Relaxed structures from a DFT study of an O vacancy near the interface of amorphous Al2O3 on amorphous In3GaZn2O8

They can include metastable forms and reference structures, such as a clean host or a free molecule. Learned potentials proposed many of the starting structures, and made any amorphous part.

A reaction's end (Al52Ga10HIn30O157Zn20, charge +1), relaxed in r2SCAN:
270
Lattice="11 0 0 0 11 0 0 0 26.1985" pbc="T T T"
O 7.647 9.575 0.245
O 0.338 10.056 0.212
In 8.351 3.47 0.295
Zn 3.592 0.296 0.741
In 2.574 3.705 0.663
H 5.523 7.688 0.813
Zn 7.458 0.379 1.136
O 9.329 5.065 1.065
In 3.485 7.472 1.102
In 9.458 9.056 1.092
O 5.923 2.984 1.184
Ga 5.744 4.856 1.188
O 1.341 7.721 1.165
O 3.923 5.25 1.368
In 0.138 6.003 1.416
Zn 10.994 2.339 1.638
O 9.079 2.099 1.676
O 3.269 9.675 1.767
O 3.26 1.997 1.9
Zn 1.335 9.738 1.974
O 1.036 3.884 2.273
O 5.969 0.021 2.433
O 9.457 7.444 2.404
O 0.839 0.745 2.614
O 6.545 5.722 2.63
O 8.858 10.502 2.565
Zn 8.482 5.687 2.695
In 5.258 1.936 2.871
O 3.952 7.245 3.142
Zn 4.117 5.203 3.441
Ga 2.315 1.541 3.473
Zn 8.841 2.703 3.511
Ga 10.301 0.036 3.599
O 0.591 6.47 3.597
O 0.227 9.391 3.631
In 4.316 9.459 3.568
O 7.153 1.93 3.954
O 9.429 4.467 4.015
O 4.774 3.542 4.112
Ga 10.205 7.682 4.119
O 3.682 0.459 4.213
In 7.266 10.662 4.22
In 0.649 4.395 4.307
Zn 2.319 7.117 4.295
O 6.152 8.889 4.264
O 10.029 1.516 4.6
In 6.44 6.867 4.603
O 2.662 5.275 4.82
O 1.782 2.561 4.904
O 8.556 7.119 5.011
O 2.954 8.741 5.181
Zn 1.169 9.457 5.387
O 8.917 10.168 5.542
In 6.31 2.91 5.603
O 6.865 5.01 5.671
O 10.865 8.053 5.89
O 6.366 0.481 6.014
Zn 4.332 0.525 6.058
In 8.983 4.96 6.078
O 5.096 6.877 6.24
In 3.096 3.933 6.265
O 0.145 4.835 6.293
In 9.163 1.062 6.486
Zn 1.179 1.582 6.541
O 4.512 2.416 6.582
O 8.115 2.961 6.747
In 8.917 8.396 6.859
O 1.153 10.651 6.852
Zn 0.407 6.548 7.087
In 3.896 8.26 7.112
Zn 5.855 5.476 7.325
O 10.609 2.052 7.491
O 4.295 10.3 7.589
O 9.383 6.395 7.655
O 2.128 2.811 7.762
O 1.806 7.759 7.852
O 7.166 8.707 7.94
In 6.444 10.739 8.015
O 4.16 4.715 8.088
Ga 0.942 9.465 8.221
O 8.377 0.538 8.384
In 4.011 2.528 8.704
O 10.185 9.119 8.762
O 5.954 1.7 8.911
In 7.777 2.769 8.856
O 6.824 4.825 8.908
In 0.375 3.011 9.127
O 4.386 8.023 9.218
Zn 8.644 5.585 9.263
O 9.434 3.837 9.72
Zn 2.288 7.499 9.811
O 1.824 9.633 9.838
In 6.57 8.136 9.884
In 3.968 10.091 9.871
O 3.276 1.053 9.99
In 4.813 5.202 10.065
In 9.258 0.075 10.2
O 6.099 10.18 10.163
Ga 10.162 8.042 10.333
O 10.874 1.309 10.352
O 1.835 3.751 10.395
O 8.507 7.193 10.401
O 0.532 6.891 10.597
Zn 1.519 0.425 10.665
O 4.629 3.243 10.717
Zn 5.95 1.631 10.926
O 7.949 1.668 10.877
O 3.206 6.32 11.059
O 6.017 6.496 11.152
O 9.859 9.506 11.508
Ga 2.996 2.772 11.576
In 9.205 2.959 11.882
In 1.423 5.321 11.852
O 3.738 9.535 12.003
Zn 7.869 6.399 12.149
O 2.103 1.309 12.312
In 4.494 7.479 12.307
O 10.834 4.007 12.425
O 7.941 4.543 12.606
O 5.31 1.229 12.686
O 6.248 8.571 12.689
O 2.907 4.106 12.847
Zn 5.517 10.345 12.811
O 10.005 1.386 13.278
Ga 9.919 8.969 13.298
O 8.704 7.57 13.495
Ga 0.824 1.446 13.586
In 2.458 9.475 13.642
O 0.623 8.388 13.724
O 0.899 5.673 14.018
O 3.397 7.541 14.008
Ga 5.89 2.058 14.197
Al 10.944 4.234 14.153
O 5.675 3.904 14.252
Al 7.52 4.226 14.293
O 7.704 2.42 14.448
Zn 3.841 4.497 14.377
In 7.135 8.512 14.589
O 1.313 10.963 14.565
O 0.916 2.885 14.724
O 6.349 10.462 14.676
O 9.4 9.925 14.82
Al 0.744 7.102 14.946
O 9.433 4.502 15.041
In 9.138 1.079 15.205
O 7.273 5.718 15.361
O 3.059 9.403 15.724
O 5.242 1.585 15.922
O 4.041 5.783 15.906
O 10.202 7.264 15.861
Al 3.632 7.651 15.854
O 5.611 7.699 15.95
Al 8.964 5.981 15.965
O 1.912 6.902 16.223
Al 6.139 0.077 16.29
O 2.998 3.54 16.269
Al 9.758 8.969 16.315
Al 1.81 10.543 16.259
Al 5.76 5.87 16.397
Al 1.211 2.654 16.48
O 8.072 8.474 16.633
O 10.375 2.073 16.685
Al 2.364 5.206 16.689
O 7.823 0.41 16.793
O 2.047 1.162 16.875
Al 4.535 2.89 16.939
O 0.279 9.741 16.935
O 0.636 4.324 17.039
O 5.728 4.199 17.225
Al 9.77 3.595 17.397
O 5.489 9.872 17.406
O 8.883 5.183 17.55
Al 6.525 8.294 17.494
O 8.029 2.91 17.835
O 3.842 7.774 17.869
O 6.605 6.427 17.979
Al 7.25 4.481 18.13
O 2.576 10.289 18.228
Al 7.912 1.252 18.34
Al 4.069 9.431 18.339
O 4.196 2.064 18.441
O 2.537 5.317 18.444
Al 2.538 1.166 18.699
Al 0.819 9.642 18.672
O 1.417 2.587 18.825
Al 2.688 6.979 18.94
Al 1.103 4.386 19.089
O 6.458 0.658 19.174
O 10.187 3.514 19.194
O 1.312 8.024 19.165
O 6.796 8.577 19.255
O 10.13 9.111 19.262
O 9.313 0.913 19.376
O 0.039 5.77 19.484
O 0.757 0.212 19.588
Al 10.876 1.873 19.558
Al 7.198 6.846 19.698
O 7.475 4.782 19.895
Al 10.649 7.465 19.913
Al 5.056 1.613 19.954
Al 9.418 5.062 19.963
O 8.91 6.838 20.04
O 4.508 9.418 20.144
Al 6.364 10.053 20.274
Al 9.473 10.376 20.257
O 3.335 0.944 20.397
O 3.407 6.81 20.542
O 1.862 4.32 20.907
O 5.917 6.453 20.901
O 5.851 2.926 20.978
O 7.958 10.23 21.063
O 0.429 1.92 21.298
Al 4.791 7.824 21.268
O 5.558 0.439 21.389
Al 6.114 4.718 21.369
Al 0.934 0.198 21.482
Al 3.78 10.56 21.462
O 0.123 7.471 21.633
O 2.09 9.839 21.573
O 9.792 4.657 21.651
Al 2.92 5.537 21.66
O 10.392 10.399 21.748
O 6.118 8.84 21.977
Al 1.374 3.114 22.097
Al 6.459 1.772 22.27
O 4.355 4.681 22.314
Al 1.686 8.161 22.397
Al 0.065 5.785 22.529
O 3.62 8.181 22.622
Al 7.538 9.565 22.634
O 8.122 2.304 22.714
O 1.839 6.318 22.814
O 7.128 4.898 22.93
O 2.763 2.434 23.035
Al 8.784 4.114 23.007
O 0.631 4.069 23.334
O 3.96 10.903 23.278
O 1 0.431 23.437
Al 10.416 9.957 23.429
O 8.932 8.868 23.482
O 7.045 0.066 23.581
Al 4.13 3.432 23.563
O 5.564 2.385 23.701
O 9.768 5.917 23.77
Al 2.641 0.861 23.888
O 0.734 8.808 23.877
Al 8.398 1.316 24.203
Al 4.13 7.899 24.253
Al 5.395 10.793 24.328
Al 6.528 5.758 24.396
O 4.967 6.426 24.5
Al 9.199 7.377 24.465
O 9.795 0.278 24.551
O 9.35 3.427 24.6
O 5.393 9.094 24.784
Al 0.08 3.84 24.965
O 7.518 7.132 25.009
Al 0.491 0.599 25.334
O 4.027 3.374 25.345
O 2.814 8.107 25.387
O 2.3 0.627 25.561
Al 5.64 2.418 25.62
Al 1.004 8.413 25.637
O 7.441 1.739 25.65
O 6.647 4.609 25.735
O 5.089 0.713 25.781
O 10.268 7.731 25.813
O 0.382 2.309 25.881
Al 6.557 8.364 25.873
O 1.056 4.927 25.974

A reaction's end (Al52Ga10HIn30O157Zn20, charge +1), relaxed in r2SCAN:
270
Lattice="11 0 0 0 11 0 0 0 26.1985" pbc="T T T"
In 8.344 3.526 0.202
O 7.695 9.908 0.177
O 0.368 10.101 0.171
Al 5.977 10.168 0.269
In 2.56 3.642 0.621
Zn 3.432 0.259 0.711
O 5.87 2.896 1.049
Ga 5.702 4.779 1.144
O 9.307 5.067 1.054
In 9.273 8.952 1.106
In 3.22 7.329 1.165
O 1.146 7.717 1.179
Zn 7.915 0.622 1.311
O 3.879 5.191 1.335
In 0.127 5.891 1.481
O 9.077 2.148 1.644
Zn 0.018 2.274 1.643
O 3.23 9.602 1.722
O 3.205 1.913 1.851
O 5.853 10.921 1.861
Zn 1.254 9.714 1.971
O 1.012 3.846 2.26
O 9.385 7.395 2.45
O 6.475 5.685 2.583
O 0.82 0.695 2.652
In 5.237 1.794 2.73
Zn 8.417 5.63 2.686
O 8.87 10.435 2.655
O 3.889 7.184 3.124
Zn 4.189 5.123 3.44
Ga 2.335 1.468 3.494
Zn 8.787 2.638 3.55
O 0.569 6.391 3.616
In 4.202 9.336 3.602
O 0.235 9.322 3.672
Ga 10.322 10.957 3.71
O 7.109 1.653 3.792
O 4.877 3.421 3.965
O 9.382 4.405 4.004
O 6.158 8.87 4.041
O 3.799 0.418 4.141
Ga 10.197 7.619 4.151
In 0.637 4.299 4.316
Zn 2.296 7.011 4.381
In 7.331 10.529 4.361
O 9.984 1.487 4.614
In 6.464 6.847 4.594
O 2.703 5.168 4.777
O 1.794 2.479 4.921
O 8.551 7.101 5.069
O 2.94 8.658 5.232
Zn 1.159 9.393 5.442
In 6.306 2.826 5.503
O 6.845 4.943 5.631
O 9.007 10.117 5.612
O 10.891 7.967 5.918
O 6.402 0.449 6.051
Zn 4.36 0.499 6.059
In 8.973 4.908 6.086
In 3.05 3.932 6.336
O 0.161 4.785 6.287
O 5.16 6.906 6.251
In 9.198 1.031 6.548
O 4.506 2.407 6.545
Zn 1.212 1.533 6.594
O 8.089 2.903 6.711
In 8.961 8.333 6.938
O 1.133 10.609 6.891
Zn 0.426 6.48 7.131
In 3.913 8.223 7.173
Zn 5.868 5.432 7.295
O 10.627 2.087 7.49
O 4.316 10.285 7.609
O 9.405 6.321 7.684
O 2.139 2.771 7.818
O 1.817 7.711 7.909
O 7.194 8.705 7.983
O 4.164 4.711 8.088
In 6.467 10.727 8.071
Ga 0.95 9.419 8.265
O 8.399 0.546 8.45
In 4.046 2.505 8.698
O 10.197 9.059 8.793
O 5.968 1.687 8.932
In 7.783 2.769 8.852
O 6.826 4.809 8.91
In 0.368 3.006 9.157
Zn 8.634 5.575 9.298
O 4.411 8.007 9.272
O 9.429 3.829 9.773
Zn 2.284 7.479 9.867
In 6.588 8.127 9.92
O 1.837 9.622 9.876
In 3.976 10.092 9.885
O 3.284 1.06 10.015
In 4.819 5.221 10.06
O 6.111 10.178 10.22
In 9.228 0.097 10.3
O 10.87 1.308 10.384
O 1.796 3.759 10.445
O 8.519 7.175 10.449
Ga 10.169 8.031 10.383
Zn 1.516 0.422 10.67
O 4.627 3.257 10.717
O 0.543 6.895 10.692
Zn 5.951 1.677 10.949
O 7.939 1.707 10.941
O 3.216 6.302 11.103
O 6.035 6.473 11.197
Ga 2.997 2.765 11.563
O 9.865 9.501 11.557
In 9.21 3.009 11.918
In 1.421 5.313 11.913
O 3.768 9.537 12.013
Zn 7.873 6.419 12.2
O 2.11 1.306 12.322
In 4.513 7.478 12.319
O 10.8 4.073 12.551
O 5.312 1.236 12.705
O 7.979 4.583 12.731
O 6.278 8.575 12.707
Zn 5.55 10.353 12.762
O 2.891 4.07 12.871
O 10.018 1.412 13.294
Ga 9.948 8.962 13.337
Ga 0.843 1.477 13.594
O 8.73 7.563 13.567
In 2.473 9.491 13.626
O 0.648 8.383 13.759
O 3.409 7.572 14.018
O 0.975 5.658 14.145
Ga 5.903 2.034 14.216
O 5.644 3.886 14.303
Al 10.973 4.251 14.28
Al 7.44 4.226 14.356
Zn 3.808 4.485 14.396
O 7.711 2.443 14.508
O 1.307 10.962 14.543
In 7.167 8.573 14.592
O 6.36 10.506 14.689
O 0.921 2.866 14.793
O 9.414 9.94 14.849
Al 0.78 7.126 15.002
In 9.193 1.111 15.217
O 9.538 4.484 15.333
O 7.296 5.697 15.438
O 3.105 9.449 15.732
Al 3.653 7.692 15.846
O 4.05 5.821 15.896
O 10.245 7.298 15.917
O 5.634 7.734 15.947
O 5.266 1.611 15.957
Al 8.964 6.068 16.061
Al 1.827 10.569 16.213
Al 6.171 0.116 16.307
O 3.015 3.581 16.281
O 1.953 6.979 16.278
Al 9.79 8.997 16.345
Al 5.749 5.907 16.417
Al 1.248 2.677 16.559
O 8.103 8.448 16.645
Al 2.39 5.262 16.696
O 7.868 0.435 16.788
O 10.399 2.092 16.764
O 2.095 1.161 16.858
Al 4.554 2.939 16.932
O 0.329 9.77 16.926
O 0.684 4.395 17.043
Al 9.786 3.719 17.27
O 5.716 4.256 17.262
O 5.53 9.918 17.446
Al 6.537 8.308 17.486
O 8.898 5.31 17.681
O 8.041 3.022 17.762
O 3.904 7.795 17.896
O 6.581 6.481 18.009
Al 7.243 4.565 18.147
Al 7.968 1.372 18.269
Al 4.105 9.441 18.35
O 2.638 10.319 18.287
O 4.188 2.131 18.431
O 2.582 5.366 18.458
Al 2.556 1.197 18.668
O 1.434 2.633 18.732
Al 0.872 9.677 18.656
Al 1.112 4.441 19.048
Al 2.738 7.02 18.971
O 6.478 0.812 19.074
O 10.205 3.579 19.128
O 1.356 8.066 19.171
O 6.812 8.648 19.232
O 10.162 9.153 19.211
O 9.294 0.963 19.367
O 0.767 0.271 19.518
Al 10.871 1.931 19.467
O 0.073 5.835 19.466
Al 7.214 6.926 19.72
Al 5.057 1.737 19.932
O 7.422 4.89 19.914
Al 9.439 5.134 19.875
Al 10.68 7.519 19.9
O 8.931 6.912 20.031
Al 6.391 10.25 20.04
O 4.61 9.45 20.209
Al 9.462 10.401 20.194
O 3.339 1.022 20.371
O 3.463 6.896 20.592
O 5.86 3.017 20.946
O 1.886 4.359 20.861
O 6.014 6.65 21.047
O 7.91 10.134 20.954
O 0.443 1.969 21.212
O 5.624 0.513 21.299
Al 0.93 0.242 21.405
Al 6.131 4.815 21.375
Al 4.801 7.92 21.449
Al 3.74 10.617 21.359
O 2.082 9.846 21.483
O 9.795 4.71 21.582
Al 2.929 5.574 21.638
O 0.131 7.527 21.622
O 10.367 10.473 21.683
Al 1.381 3.149 22.038
Al 6.49 1.85 22.219
O 4.376 4.738 22.279
Al 1.698 8.182 22.41
Al 0.065 5.813 22.473
O 8.161 2.351 22.642
O 5.968 9.02 22.551
Al 7.614 9.623 22.583
O 1.826 6.329 22.778
O 3.588 8.201 22.774
O 7.135 4.913 22.924
O 2.786 2.474 22.952
Al 8.809 4.157 22.955
O 3.941 10.912 23.131
O 1.032 0.453 23.34
O 0.635 4.082 23.288
O 9.001 8.925 23.376
Al 10.468 10.025 23.368
O 7.12 0.111 23.494
Al 4.144 3.468 23.522
O 5.586 2.445 23.628
O 9.775 5.954 23.716
Al 2.673 0.899 23.791
O 0.74 8.847 23.862
Al 5.441 10.405 23.892
Al 8.426 1.349 24.132
Al 9.221 7.445 24.341
Al 6.486 5.758 24.374
Al 4.106 7.848 24.423
O 9.839 0.335 24.479
O 9.384 3.463 24.545
O 4.897 6.342 24.517
O 7.498 7.193 24.753
Al 0.108 3.844 24.929
H 6.932 7.953 24.985
O 5.309 9.063 25.16
Al 0.512 0.609 25.294
O 4.016 3.258 25.294
O 2.706 8.011 25.446
O 5.177 0.489 25.512
O 2.333 0.662 25.455
O 7.463 1.812 25.545
Al 5.645 2.269 25.496
Al 0.905 8.445 25.643
O 6.699 4.721 25.76
O 10.157 7.828 25.755
O 0.398 2.309 25.867
O 1.061 4.921 25.962

A reaction's end (Al52Ga10HIn30O157Zn20, charge +1), relaxed in r2SCAN:
270
Lattice="11 0 0 0 11 0 0 0 26.1985" pbc="T T T"
O 0.357 10.059 0.211
In 8.373 3.448 0.325
O 7.525 9.41 0.272
In 2.558 3.725 0.621
Zn 6.944 0.175 0.836
Zn 3.57 0.345 0.755
Ga 5.626 4.793 0.95
O 9.324 5.129 1.005
In 3.789 7.606 1.008
O 1.46 7.711 1.134
In 9.408 9.112 1.083
O 5.979 2.974 1.152
O 3.9 5.2 1.38
In 0.185 6.048 1.361
Zn 0.08 2.418 1.613
O 9.21 2.218 1.728
O 3.275 9.739 1.79
O 3.28 2.046 1.897
H 6.368 6.732 2.015
Zn 1.354 9.631 1.963
O 1.058 3.996 2.254
O 6.588 5.824 2.318
O 9.441 7.51 2.435
O 5.886 0.026 2.462
O 0.876 0.804 2.568
O 8.866 10.518 2.576
Zn 8.588 5.73 2.695
In 5.277 1.987 2.866
O 4.03 7.262 3.164
Zn 4.119 5.25 3.426
Ga 10.348 0.111 3.488
Ga 2.331 1.569 3.47
Zn 8.876 2.723 3.538
O 0.598 6.538 3.594
O 0.256 9.449 3.634
In 4.329 9.505 3.576
O 7.172 1.951 3.943
O 9.416 4.517 4.033
O 4.898 3.637 4.055
Ga 10.226 7.76 4.13
O 3.68 0.506 4.234
Zn 2.355 7.163 4.231
In 7.317 10.72 4.191
In 0.672 4.468 4.287
O 6.183 8.947 4.268
O 10.046 1.502 4.608
O 2.683 5.32 4.831
O 1.782 2.616 4.881
In 6.485 7.038 4.902
O 8.594 7.159 5.063
O 2.971 8.775 5.19
Zn 1.192 9.514 5.388
In 6.316 2.951 5.59
O 8.866 10.172 5.617
O 6.864 5.086 5.708
O 10.889 8.108 5.905
O 6.356 0.528 6.002
Zn 4.335 0.592 6.066
In 9.007 4.984 6.104
In 3.04 4.002 6.316
O 0.18 4.873 6.286
O 5.08 6.93 6.407
In 9.166 1.072 6.486
Zn 1.154 1.625 6.501
O 4.501 2.503 6.555
O 8.114 2.997 6.731
In 8.961 8.444 6.921
O 1.145 10.694 6.868
Zn 0.426 6.588 7.079
In 3.84 8.336 7.16
Zn 5.832 5.454 7.391
O 10.594 2.118 7.461
O 4.285 10.369 7.61
O 9.407 6.414 7.679
O 2.121 2.803 7.765
O 1.796 7.798 7.878
O 7.162 8.719 7.954
In 6.447 10.758 7.995
O 4.129 4.732 8.139
Ga 0.934 9.508 8.234
O 8.377 0.565 8.391
In 4.01 2.54 8.697
O 10.181 9.143 8.782
O 5.946 1.714 8.892
In 7.778 2.775 8.851
O 6.828 4.811 8.94
In 0.37 3.012 9.129
Zn 8.644 5.593 9.275
O 4.356 8.095 9.268
O 9.432 3.843 9.719
Zn 2.29 7.537 9.843
In 6.555 8.17 9.905
O 1.818 9.664 9.85
In 3.968 10.147 9.902
O 3.251 1.099 10.019
In 4.806 5.189 10.116
In 9.23 0.078 10.217
O 6.108 10.225 10.167
O 10.85 1.312 10.338
Ga 10.16 8.047 10.345
O 1.837 3.741 10.392
O 8.5 7.209 10.4
O 0.537 6.906 10.609
Zn 1.485 0.427 10.682
O 4.638 3.231 10.726
Zn 5.952 1.631 10.921
O 7.938 1.677 10.88
O 3.203 6.325 11.073
O 6.012 6.51 11.151
O 9.854 9.512 11.515
Ga 2.994 2.734 11.563
In 1.429 5.309 11.846
In 9.201 2.965 11.874
O 3.731 9.553 12.018
Zn 7.864 6.398 12.141
O 2.084 1.286 12.326
In 4.489 7.498 12.307
O 10.831 4.009 12.412
O 7.924 4.54 12.585
O 5.293 1.233 12.683
O 6.252 8.585 12.667
O 2.903 4.077 12.833
Zn 5.512 10.354 12.819
O 9.987 1.381 13.269
Ga 9.913 8.963 13.3
O 8.697 7.563 13.488
Ga 0.803 1.43 13.592
In 2.443 9.477 13.649
O 0.615 8.376 13.719
O 0.91 5.66 14.017
O 3.387 7.543 14.004
Al 10.942 4.228 14.14
Ga 5.877 2.062 14.192
O 5.668 3.906 14.24
Al 7.515 4.223 14.275
O 7.691 2.417 14.441
Zn 3.829 4.485 14.362
In 7.128 8.502 14.579
O 1.282 10.948 14.577
O 0.905 2.877 14.716
O 6.342 10.45 14.671
O 9.391 9.916 14.819
Al 0.737 7.091 14.941
O 9.423 4.502 15.003
In 9.119 1.069 15.197
O 7.266 5.71 15.347
O 3.043 9.393 15.727
Al 3.621 7.639 15.849
O 5.231 1.573 15.912
O 4.028 5.769 15.891
Al 8.958 5.964 15.949
O 10.192 7.252 15.852
O 5.601 7.684 15.933
O 1.901 6.889 16.22
Al 6.127 0.066 16.284
O 2.986 3.522 16.259
Al 9.746 8.956 16.312
Al 1.79 10.528 16.269
Al 5.75 5.852 16.379
Al 1.2 2.637 16.47
O 8.06 8.462 16.622
O 10.365 2.054 16.672
Al 2.353 5.189 16.674
O 7.811 0.393 16.785
O 2.037 1.149 16.874
Al 4.521 2.874 16.932
O 0.261 9.725 16.943
O 0.624 4.3 17.037
O 5.719 4.181 17.208
Al 9.762 3.567 17.401
O 5.473 9.855 17.39
O 8.876 5.155 17.526
Al 6.511 8.278 17.479
O 8.02 2.883 17.826
O 3.83 7.758 17.851
O 6.599 6.407 17.958
Al 7.244 4.457 18.106
O 2.556 10.274 18.226
Al 7.901 1.226 18.338
Al 4.052 9.415 18.323
O 4.188 2.043 18.434
O 2.528 5.295 18.426
Al 2.532 1.15 18.697
Al 0.804 9.623 18.681
O 1.403 2.562 18.829
Al 2.677 6.957 18.921
Al 1.1 4.364 19.081
O 6.45 0.623 19.165
O 10.173 3.489 19.195
O 1.304 8.003 19.162
O 6.789 8.555 19.237
O 10.12 9.088 19.273
O 9.298 0.891 19.378
O 0.033 5.746 19.473
O 0.732 0.185 19.605
Al 10.864 1.848 19.563
Al 7.192 6.825 19.675
Al 5.049 1.574 19.944
O 7.471 4.75 19.869
Al 10.641 7.44 19.91
Al 9.412 5.04 19.956
O 8.901 6.812 20.022
O 4.493 9.388 20.121
Al 6.357 10.016 20.272
Al 9.465 10.356 20.266
O 3.331 0.913 20.388
O 3.412 6.77 20.509
O 1.865 4.295 20.886
O 5.913 6.419 20.868
O 5.859 2.877 20.961
O 7.949 10.199 21.068
Al 4.786 7.792 21.228
O 0.41 1.902 21.303
Al 6.117 4.676 21.314
O 5.546 0.393 21.378
Al 0.905 0.178 21.507
Al 3.763 10.518 21.453
O 9.783 4.655 21.649
Al 2.922 5.512 21.638
O 0.109 7.446 21.631
O 2.065 9.825 21.575
O 10.364 10.379 21.772
O 6.115 8.804 21.94
Al 1.375 3.096 22.078
Al 6.468 1.71 22.25
O 4.361 4.645 22.278
Al 1.669 8.146 22.397
Al 0.062 5.771 22.537
O 3.613 8.178 22.563
Al 7.52 9.524 22.639
O 8.13 2.26 22.676
O 1.846 6.3 22.794
O 7.144 4.852 22.854
O 2.766 2.424 23.016
Al 8.774 4.04 22.963
O 0.624 4.05 23.305
O 3.956 10.889 23.276
O 1.003 0.428 23.44
Al 10.371 9.904 23.445
Al 4.142 3.406 23.532
O 8.896 8.817 23.512
O 7.045 0.051 23.564
O 5.561 2.332 23.674
O 9.809 5.89 23.819
Al 2.64 0.856 23.868
O 0.697 8.78 23.87
Al 8.441 1.328 24.196
Al 4.116 7.883 24.194
Al 6.532 5.706 24.299
Al 5.398 10.755 24.3
O 4.979 6.405 24.4
Al 9.191 7.332 24.52
O 9.796 0.245 24.558
O 9.329 3.361 24.572
O 5.418 9.049 24.71
Al 0.056 3.843 24.93
O 7.502 7.028 25.021
Al 0.505 0.59 25.33
O 4.058 3.363 25.327
O 2.807 8.163 25.296
O 2.33 0.657 25.548
O 7.469 1.706 25.644
Al 5.702 2.435 25.558
O 6.606 4.458 25.568
Al 1.038 8.414 25.634
O 5.177 0.667 25.811
O 0.397 2.315 25.845
O 1.045 4.924 25.924
O 10.268 7.744 25.858
Al 6.416 8.185 25.891
